Relaxed structures: amorphous Al74Ta14Ti12 oxide

A learned potential made each cell by melting and quenching, and DFT then relaxed it at 0 K.

A cell of the glass, with its volume free (Al27O63Ta5Ti5), relaxed in r2SCAN+rVV10:
100
Lattice="10.529 0 0 0 10.529 0 0 0 10.529" pbc="T T T"
Al 4.918 7.624 0.003
Al 9.802 8.621 0.017
O 3.854 6.064 0.641
Al 2.238 7.094 0.557
O 4.709 1.473 0.807
O 0.794 8.171 0.752
O 8.215 8.574 0.764
Al 0.662 3.163 0.901
O 2.043 0.331 1.033
O 2.259 3.896 0.959
O 7.221 2.969 1.148
Al 8.01 4.555 1.065
O 9.603 3.838 1.287
O 5.949 7.355 1.479
Ta 3.899 10.352 1.547
Ti 7.344 10.03 1.636
O 3.485 8.426 1.942
Al 7.711 7.358 2.095
O 8.434 0.723 2.188
O 0.309 1.954 2.158
O 1.784 6.337 2.24
Al 9.042 2.346 2.279
Al 2.736 4.846 2.401
O 7.654 5.543 2.479
O 5.584 10.171 2.481
Al 4.619 7.139 2.641
O 9.467 7.226 2.574
Al 1.408 0.746 2.921
Ta 0.606 7.82 2.945
O 4.228 5.454 3.136
O 7.507 8.817 3.147
O 0.708 9.677 3.09
O 3.269 0.79 3.178
O 2.529 3.508 3.536
O 8.225 3.058 3.703
Al 7.924 4.785 4.026
O 5.18 7.835 4.107
Al 6.15 9.446 4.129
O 5.266 2.754 4.173
Al 4.819 4.413 4.436
O 6.353 0.648 4.609
Al 4.522 1.085 4.608
O 1.033 1.412 4.629
Al 6.939 2.253 4.74
O 0.761 7.409 4.733
O 6.399 5.054 4.859
O 4.257 9.904 5.052
Ta 2.109 2.966 5.282
O 0.709 4.135 5.436
O 8.729 5.504 5.39
O 3.595 4.478 5.749
O 6.498 8.971 5.841
O 9.294 9.892 5.808
Ti 4.66 8.406 5.92
Ti 0.2 0.376 6.113
O 3.625 1.759 6.072
O 3.026 7.383 6.226
O 1.405 9.679 6.221
O 7.442 2.749 6.276
Al 10.117 5.069 6.338
Al 7.069 6.048 6.262
Al 1.302 7.851 6.356
O 5.412 6.654 6.545
Al 8.003 9.074 6.646
Al 3.853 5.908 6.723
O 1.469 2.135 7.09
O 0.491 6.314 7.093
O 8.064 7.367 7.087
Al 7.926 3.495 7.705
O 9.705 3.931 7.704
O 9.794 1.094 7.788
O 7.263 5.129 7.811
O 4.403 9.277 7.775
Al 3.266 1.567 7.876
O 7.582 9.968 8.135
Al 0.172 2.554 8.171
O 1.337 8.262 8.198
O 3.637 5.649 8.382
Al 2.824 9.066 8.591
O 5.082 1.175 8.661
Al 0.581 6.78 8.769
O 2.361 0.25 8.852
O 3.003 3.015 8.872
Ti 7.686 6.715 8.911
Ti 5.784 9.963 8.879
Al 8.543 0.646 9.056
O 7.75 2.362 9.051
O 9.53 7.376 9.313
O 6.187 7.708 9.25
Ta 3.348 4.571 9.817
O 0.556 2.276 9.891
O 1.509 5.821 9.907
O 3.238 8.022 9.908
O 5.193 3.904 10.014
O 9.969 10.321 10.017
Al 1.084 0.544 10.09
Ta 6.062 2.262 10.31
O 7.795 5.636 10.319
O 7.114 0.405 10.356
O 4.975 9.557 10.517

A cell of the glass, with its volume free (Al27O61Ta5Ti4), relaxed in r2SCAN+rVV10:
97
Lattice="10.4157 0 0 0 10.4157 0 0 0 10.4157" pbc="T T T"
O 7.696 5.711 0.31
O 3.412 2.05 0.453
Al 0.436 4.612 0.482
O 2.916 9.95 0.545
Al 9.754 7.576 0.595
Al 6.692 7.162 0.75
Al 2.337 8.323 0.839
O 7.164 3.057 0.922
O 2.086 4.787 0.934
O 6.282 8.915 0.953
Al 6.791 1.458 1.061
O 9.879 0.442 1.221
Al 3.624 5.799 1.184
O 0.655 8.427 1.36
O 5.217 0.812 1.525
Al 7.894 4.447 1.543
O 5.307 6.48 1.595
O 9.69 4.066 1.685
O 8.446 7.589 1.785
O 1.49 1.854 2.058
Ta 3.278 1.04 2.181
O 2.86 7.419 2.307
Al 5.995 9.776 2.427
Al 0.235 9.95 2.463
O 7.359 0.637 2.668
Ti 0.124 2.714 2.888
O 3.835 4.98 2.871
O 7.029 5.054 2.959
O 2.004 9.975 3.025
Al 5.36 5.834 3.287
O 4.461 9.849 3.391
O 3.653 2.299 3.463
Al 8.498 7.879 3.544
O 6.866 8.704 3.715
O 10.018 1.038 3.787
O 8.62 3.073 3.818
Ta 3.048 8.459 3.834
O 9.788 9.085 3.843
O 1.179 3.684 3.875
Al 2.936 3.871 3.875
O 4.692 7.384 4.181
Ta 7.977 1.372 4.288
Al 7.221 4.282 4.546
O 6.476 2.576 4.743
O 8.586 6.677 4.741
O 5.66 5.167 4.952
O 1.712 7.938 5.03
Al 10.281 10.179 5.238
Ta 5.643 8.817 5.287
O 6.366 0.208 5.486
O 3.044 4.365 5.614
O 1.456 0.245 5.794
O 8.873 0.644 5.909
O 3.805 9.046 5.895
O 3.823 1.508 6.124
O 8.063 4.409 6.092
Al 9.169 5.844 6.126
O 0.374 5.412 6.233
Ti 5.507 1.857 6.265
Al 4.58 4.906 6.293
O 6.41 7.77 6.543
Al 1.581 4.355 6.679
Ta 1.925 8.822 6.789
O 10.319 8.954 6.788
Al 2.258 1.38 6.982
O 5.449 3.565 7.009
O 0.964 2.682 7.058
O 7.091 1.954 7.528
O 4.494 6.197 7.517
Al 8.242 0.696 7.558
Al 7.271 3.742 7.568
O 8.86 6.698 7.755
O 2.178 7.437 7.909
Al 6.123 6.725 7.956
Al 9.11 8.399 7.973
O 7.73 9.53 8.033
O 2.359 10.259 8.096
O 2.304 4.735 8.26
O 6.898 5.248 8.362
O 3.082 2.155 8.497
Al 10.289 2.733 8.491
O 8.919 3.84 8.545
O 9.625 1.077 8.645
Al 3.191 6.179 8.771
O 5.078 10.357 8.97
Al 8.542 5.512 9.144
O 6.421 7.671 9.377
Ti 3.522 0.586 9.491
Al 6.492 9.471 9.591
O 9.473 8.756 9.689
Ti 2.823 3.572 9.821
O 0.814 3.233 9.857
O 4.108 4.854 10
Al 9.241 0.107 10.123
O 7.5 0.447 10.212
O 10.114 6.044 10.15
O 3.072 7.09 10.29

A cell of the glass, with its volume free (Al27O61Ta5Ti4), relaxed in r2SCAN+rVV10:
97
Lattice="10.2754 0 0 0 10.2754 0 0 0 10.2754" pbc="T T T"
O 6.857 5.813 0.26
Ti 4.318 0.727 0.353
O 0.38 1.58 0.371
O 1.362 7.818 0.7
O 4.761 3.958 0.858
O 0.143 4.116 0.922
Ta 8.763 5.001 0.855
Ta 1.809 3.199 1.138
Al 2.693 6.528 1.141
O 7.468 3.545 1.32
O 5.531 10.176 1.322
O 3.067 1.629 1.445
O 4.361 7.298 1.406
O 8.05 0.371 1.462
Al 6.068 6.785 1.517
Al 9.607 1.121 1.84
O 2.677 4.752 1.8
O 7.185 8.002 2.183
Al 1.201 8.583 2.285
O 8.813 5.891 2.433
O 2.81 9.459 2.391
O 0.569 0.051 2.468
Al 6.741 9.758 2.615
Ti 4.551 4.337 2.67
O 5.755 5.59 2.803
O 2.262 7.069 2.81
Al 2.277 0.797 2.883
Al 3.982 8.3 2.924
O 1.357 2.416 2.979
O 9.102 2.416 2.967
Al 7.296 2.809 3.035
O 5.354 2.76 3.096
Al 8.464 7.414 3.304
O 10.084 8.123 3.304
O 5.337 9.224 3.627
O 6.891 1.097 3.712
O 3.384 1.026 4.313
Al 0.099 2.42 4.332
O 3.466 4.761 4.279
Al 2.712 6.377 4.344
O 8.039 9.044 4.436
Al 5.066 1.541 4.452
O 7.254 3.837 4.515
O 3.853 7.656 4.626
Al 9.998 9.306 4.67
O 8.173 6.535 4.849
O 9.517 0.808 4.938
O 1.417 9.743 4.941
O 10.038 3.991 5.149
Al 8.528 4.861 5.121
Al 4.866 8.94 5.407
O 1.553 6.198 5.514
Ta 7.627 0.532 5.558
O 5.713 0.3 5.686
O 1.437 2.327 5.693
O 4.919 2.807 5.732
Ti 2.267 0.624 5.925
Al 3.847 4.191 5.891
Al 7.93 7.891 6.006
O 9.787 8.162 6.095
O 6.087 7.855 6.183
Al 6.433 3.682 6.256
O 7.695 2.172 6.41
O 5.272 5.202 6.358
O 3.558 9.601 6.568
Al 0.821 3.852 6.67
Al 0.739 7.069 6.682
O 7.997 4.657 6.835
O 7.924 9.572 6.952
O 2.608 4.254 7.171
O 0.129 5.545 7.489
Ti 5.594 6.621 7.52
O 1.489 0.544 7.749
O 10.066 2.736 7.814
O 7.83 7.132 7.831
Al 8.22 2.896 7.993
O 4.192 7.47 8.001
O 6.358 3.248 8.069
O 1.528 7.896 8.062
Al 3.071 8.889 8.114
Al 8.781 5.632 8.206
Al 8.14 8.81 8.554
Ta 0.034 0.994 8.865
Al 3.123 4.643 8.852
O 4.861 5.094 8.906
O 8.322 1.432 9.074
O 9.698 9.487 9.065
O 8.253 4.23 9.26
Al 0.907 7.033 9.504
O 6.846 9.289 9.511
O 3.529 9.903 9.477
O 2.522 3.193 9.673
O 2.288 5.908 9.746
O 9.526 6.37 9.783
Ta 6.13 3.912 9.875
O 5.793 1.844 10.063
Al 7.104 0.571 10.211

A cell of the glass, with its volume free (Al27O63Ta5Ti5), relaxed in r2SCAN+rVV10:
100
Lattice="10.4341 0 0 0 10.4341 0 0 0 10.4341" pbc="T T T"
Al 1.266 5.025 0.043
O 8.661 5.981 0.159
O 4.236 6.504 0.227
O 5.289 8.996 0.188
Al 3.618 1.918 0.27
O 8.857 2.815 0.524
Al 8.888 7.807 0.473
Al 5.797 7.395 0.638
O 7.639 0.374 0.656
Al 5.952 0.019 0.975
O 6.824 4.557 1.017
O 4.16 3.314 1.081
Ta 1.415 9.818 1.118
O 10.265 8.761 1.188
O 0.147 4.577 1.425
O 7.392 8.022 1.388
O 2.916 0.815 1.557
O 2.313 5.392 1.553
Ta 8.764 4.804 1.745
Al 3.363 6.796 1.735
Ti 8.127 1.648 1.773
O 2.555 8.413 1.824
Al 5.582 3.643 1.965
O 6.326 2.003 2.305
O 5.255 7.183 2.329
O 1.267 2.577 2.473
Al 1.496 4.343 2.704
O 5.926 9.995 2.739
O 8.967 6.285 2.823
O 9.161 0.756 2.939
Al 6.694 8.373 3.019
O 1.145 10.286 2.999
O 8.355 3.49 3.12
O 5.314 4.61 3.432
Ta 2.519 1.562 3.453
O 3.197 6.855 3.543
Al 5.82 0.961 3.892
O 4.377 2.042 3.932
Ti 2.389 8.486 3.904
Ti 9.805 9.775 3.858
Al 4.95 6.362 3.983
O 8.205 8.823 4.042
O 2.638 3.729 4.054
O 0.56 8.031 4.13
O 0.585 5.048 4.156
Al 10.045 6.516 4.204
O 3.158 10.149 4.361
O 6.199 7.527 4.544
Al 4.281 3.863 4.739
Al 8.253 3.054 4.82
O 7.28 1.561 4.936
O 1.597 1.803 5.14
Al 1.187 3.731 5.267
O 4.202 5.556 5.41
O 5.515 10.379 5.443
O 9.96 0.002 5.486
O 9.864 2.973 5.545
O 8.881 6.613 5.481
Al 7.615 7.914 5.598
O 3.353 8.111 5.65
O 7.43 4.162 5.952
Al 4 9.702 6.029
Al 0.179 1.471 6.095
O 4.841 3.235 6.295
Al 6.912 0.465 6.354
Al 3.248 6.522 6.508
O 1.922 4.102 6.767
O 7.857 9.44 6.772
Al 8.244 5.585 6.882
O 6.984 6.889 6.966
O 1.699 6.918 7.193
O 3.017 0.083 7.258
Ta 6.247 3.397 7.453
O 6.585 1.607 7.651
O 0.723 1.768 7.744
O 9.673 6.058 7.793
O 4.296 6.427 7.926
O 5.047 9.058 7.858
O 0.393 9.401 7.935
Al 5.744 7.433 8.035
Al 9.028 9.723 8.138
Al 1.821 3.339 8.327
O 7.789 4.465 8.296
Ta 0.354 7.359 8.352
Ti 1.782 0.319 8.464
O 8.898 0.985 8.506
O 5.476 4.222 9.049
O 2.672 1.965 9.211
O 8.99 8.349 9.225
O 2.602 4.618 9.346
Al 4.133 5.37 9.344
Al 4.383 9.782 9.342
O 0.398 3.659 9.421
O 6.443 6.779 9.532
Ti 9.896 2.041 9.587
Al 7.169 5.184 9.772
O 2.615 9.642 9.812
O 0.912 6.711 9.987
O 4.938 0.875 10.167
O 0.528 0.711 10.328

A cell of the glass, with its volume free (Al28O65Ta6Ti4), relaxed in r2SCAN+rVV10:
103
Lattice="10.5327 0 0 0 10.5327 0 0 0 10.5327" pbc="T T T"
Al 0.248 4.657 0.024
Al 7.924 1.208 0.081
O 7.312 4.646 0.058
Al 3.793 10.163 0.077
O 4.642 1.28 0.221
O 3.278 7.995 0.185
O 4.281 4.127 0.365
O 2.218 0.678 0.491
O 8.81 8.653 0.577
O 0.938 2.767 0.651
Ta 2.921 2.535 0.844
O 0.844 8.195 1.119
O 5.089 6.447 1.295
Al 8.135 3.843 1.397
O 7.069 0.345 1.48
O 8.809 2.222 1.452
O 6.285 2.94 1.504
O 9.668 4.748 1.454
O 10.44 0.328 1.669
Al 5.563 1.28 1.847
Al 2.59 8.224 1.797
Al 3.876 5.182 1.906
Al 7.816 9.314 1.894
O 3.69 9.66 1.877
O 2.732 3.839 2.327
O 6.35 8.499 2.262
O 3.85 1.618 2.435
Al 0.139 9.252 2.357
O 2.853 6.621 2.565
Ta 10.101 1.915 2.908
Al 2.817 0.235 3.02
Ta 6.082 6.82 2.999
O 7.909 6.478 3.099
O 9.111 8.966 3.144
Al 6.255 3.508 3.232
O 7.924 3.98 3.177
O 5.211 4.898 3.183
Al 9.449 5.015 3.313
O 1.696 9.192 3.314
O 1.474 1.462 3.434
O 0.047 6.479 3.5
O 0.052 3.589 3.618
O 6.04 1.841 3.737
Al 1.747 6.341 3.875
O 9.086 1.26 4.305
Ti 2.255 3.026 4.422
Ti 9.145 7.486 4.437
O 5.325 7.324 4.614
O 3.555 0.039 4.658
O 2.175 4.876 4.755
O 3.893 2.631 5.053
O 8.959 5.453 5.118
O 6.091 10.086 5.051
Ta 5.17 1.118 5.332
O 2.247 7.203 5.384
Ti 2.633 9.069 5.506
O 7.688 8.02 5.584
O 10.126 8.243 5.676
Al 5.927 8.488 5.817
Al 8.537 1.55 5.968
O 1.486 2.709 6.081
O 6.842 2.077 6.337
Al 2.075 5.687 6.346
O 4.131 8.82 6.542
O 9.391 2.928 6.612
Al 8.809 8.846 6.683
O 1.567 9.768 6.653
Ta 9.372 4.781 6.815
O 8.94 0.099 6.934
O 0.443 5.681 6.904
O 4.962 0.913 7.374
O 2.747 4.628 7.545
O 6.328 8.947 7.518
O 7.997 5.38 7.889
Al 6.071 2.218 7.986
Ta 1.428 2.943 7.973
Al 4.726 9.719 8.025
O 8.868 8.496 8.415
Al 1.57 9.732 8.416
O 1.179 1.19 8.494
O 5.321 3.726 8.563
Al 9.202 10.513 8.721
O 0.051 3.911 8.844
O 1.298 7.891 8.809
O 3.212 10 8.901
Al 3.799 4.519 8.986
O 4.06 6.297 9.128
Al 7.069 8.782 9.122
O 2.829 2.981 9.342
O 6.912 2.221 9.549
Al 7.94 5.903 9.55
O 0.165 9.883 9.547
O 7.626 10.376 9.482
O 9.463 1.424 9.73
Al 2.427 6.877 9.653
O 6.754 7.159 9.754
O 5.292 9.153 9.797
O 9.657 6.228 9.925
Ti 10.183 8.005 10.1
Al 5.928 3.507 10.314
Al 5.006 7.371 10.286
O 1.799 5.471 10.442
Al 0.503 1.031 10.492

A cell of the glass, with its volume free (Al27O61Ta5Ti4), relaxed in r2SCAN+rVV10:
97
Lattice="10.3251 0 0 0 10.3251 0 0 0 10.3251" pbc="T T T"
Ti 0.54 6.245 0.011
O 5.019 1.919 0.135
O 10.217 0.325 0.229
O 7.908 1.961 0.191
O 2.087 5.608 0.421
Ta 6.515 0.819 0.462
O 4.662 4.831 0.483
O 7.218 5.973 0.589
Al 9.637 1.956 0.745
O 4.569 7.265 0.65
Al 1.281 9.772 0.734
O 0.878 8.073 0.823
O 7.066 9.157 0.796
O 2.834 2.096 1.25
O 4.48 10.07 1.311
Al 3.47 5.888 1.476
O 9.679 6.194 1.681
O 0.116 3.285 1.799
Al 4.391 8.454 1.952
Al 1.834 3.241 2.142
Al 8.047 5.648 2.132
Ti 4.401 1.418 2.186
Al 0.052 7.687 2.33
O 6.28 1.189 2.358
O 9.134 1.396 2.426
O 1.728 10.052 2.391
Al 7.327 8.595 2.634
O 9.122 8.848 2.565
O 2.786 4.658 2.679
O 3.316 7.275 2.783
O 7.883 4.077 2.951
O 7.303 6.869 3.163
Al 9.254 2.932 3.332
O 5.559 8.533 3.313
O 4.804 2.892 3.356
Al 9.016 0.045 3.485
O 1.964 2.357 3.704
O 4.06 0.361 3.781
O 0.923 7.345 3.778
O 5.304 5.2 3.923
Al 3.854 4.233 4.002
O 7.432 9.847 4.015
Ta 2.12 0.361 4.098
Ti 6.48 3.247 4.22
Al 5.782 6.86 4.302
O 0.089 0.146 4.484
Al 2.69 7.491 4.524
Al 5.747 10.238 4.496
O 7.953 2.171 4.566
O 10.087 3.131 4.923
O 2.327 9.142 5.15
O 5.663 1.558 5.348
Al 0.212 7.092 5.334
O 4.302 7.286 5.34
Al 1.433 2.916 5.426
O 9.205 5.979 5.353
O 3.051 3.849 5.532
O 6.747 4.209 5.81
O 1.785 1.214 5.938
O 1.801 6.61 5.968
O 6.608 7.008 5.974
Al 8.726 2.381 6.17
O 10.063 8.517 6.24
O 5.575 9.603 6.241
Al 0.42 10.256 6.222
Ta 7.942 5.81 6.682
Al 5.139 7.967 6.852
O 9.577 1.055 6.973
O 1.209 3.698 7.129
Ti 5.563 0.98 7.154
O 8.753 3.916 7.241
O 7.204 1.935 7.337
O 4.886 3.017 7.501
Al 6.561 3.541 7.478
Ta 3.17 3.849 7.586
Al 2.4 6.918 7.592
O 3.482 8.306 7.713
O 8.714 6.863 7.962
Al 9.938 8.189 7.979
O 0.95 9.848 7.957
O 3.869 0.808 8.059
O 3.508 5.617 8.076
Al 10.19 3.711 8.319
O 6.544 5.058 8.329
Al 2.734 9.805 8.253
O 0.984 7.216 8.602
O 6.015 7.675 8.579
Al 9.881 0.573 8.749
O 8.821 9.326 8.765
O 6.301 0.065 8.94
O 2.667 2.993 9.121
O 10.103 2.283 9.274
Al 7.159 8.881 9.262
O 10.049 4.972 9.46
Al 3.367 1.567 9.861
Ta 5.727 6.003 9.876
O 2.534 10.272 9.942
